Relaxed point defects in TlScS2 (P63/mmc)

Each is one defect in a periodic cell, named by the atoms that it adds and removes. Nearby atoms may have rearranged, and its site needn't be the most stable one. Unless it was free, the lattice is the bulk crystal's, which may come from another functional.

One S vacancy (S35Sc18Tl18), relaxed in r2SCANh:
71
Lattice="-11.3584 0 0 5.6792 -9.8367 0 0 0 14.9511" pbc="T T T"
Sc -5.679 -9.811 0.002
Sc -1.904 -9.831 0.016
Sc 1.904 -9.831 0.016
Sc -7.55 -6.571 0.002
Sc -3.808 -6.571 0.002
Sc 0 -6.572 0.036
Sc -9.453 -3.272 0.036
Sc -5.679 -3.291 0.016
Sc -1.906 -3.272 0.036
S 0 -8.751 1.439
S -3.778 -8.749 1.433
S 3.778 -8.749 1.433
S -5.679 -5.455 1.433
S -7.566 -2.182 1.439
S -3.792 -2.182 1.439
S -1.902 -5.47 1.458
S 1.902 -5.47 1.458
S 0 -2.176 1.458
Tl 0 -4.372 3.635
Tl -1.9 -7.674 3.662
Tl 1.9 -7.674 3.662
Tl -7.549 -4.367 3.662
Tl -3.81 -4.367 3.662
Tl -9.449 -1.075 3.662
Tl -1.909 -1.075 3.662
Tl -5.679 -7.651 3.845
Tl -5.679 -1.093 3.862
S 0 -8.736 6.116
S -1.857 -5.444 6.077
S 1.857 -5.444 6.077
S -7.579 -2.19 6.116
S -3.78 -2.19 6.116
S 0 -2.227 6.077
S -3.831 -8.718 6.158
S 3.831 -8.718 6.158
S -5.679 -5.517 6.158
Sc -3.656 -6.482 7.377
Sc 3.656 -6.482 7.377
Sc 0 -0.151 7.377
Sc 0 -6.545 7.524
Sc -5.679 -3.26 7.506
Sc -1.882 -3.286 7.524
Sc 1.882 -3.286 7.524
Sc -7.556 -0.009 7.506
Sc -3.803 -0.009 7.506
S -1.924 -7.644 8.895
S 1.924 -7.644 8.895
S -7.563 -4.402 8.895
S -3.796 -4.402 8.895
S 0 -4.372 8.899
S -9.486 -1.07 8.895
S -5.679 -1.093 8.908
S -1.872 -1.07 8.895
Tl -3.996 -8.622 10.754
Tl 3.996 -8.622 10.754
Tl -5.679 -5.707 10.754
Tl 0 -8.705 11.32
Tl -7.606 -2.205 11.32
Tl -3.753 -2.205 11.32
Tl -1.937 -5.49 11.358
Tl 1.937 -5.49 11.358
Tl 0 -2.135 11.358
S -5.679 -7.651 13.621
S -1.885 -7.645 13.601
S 1.885 -7.645 13.601
S -7.581 -4.368 13.601
S -3.778 -4.368 13.601
S 0 -4.372 13.609
S -9.466 -1.102 13.601
S -5.679 -1.093 13.577
S -1.892 -1.102 13.601
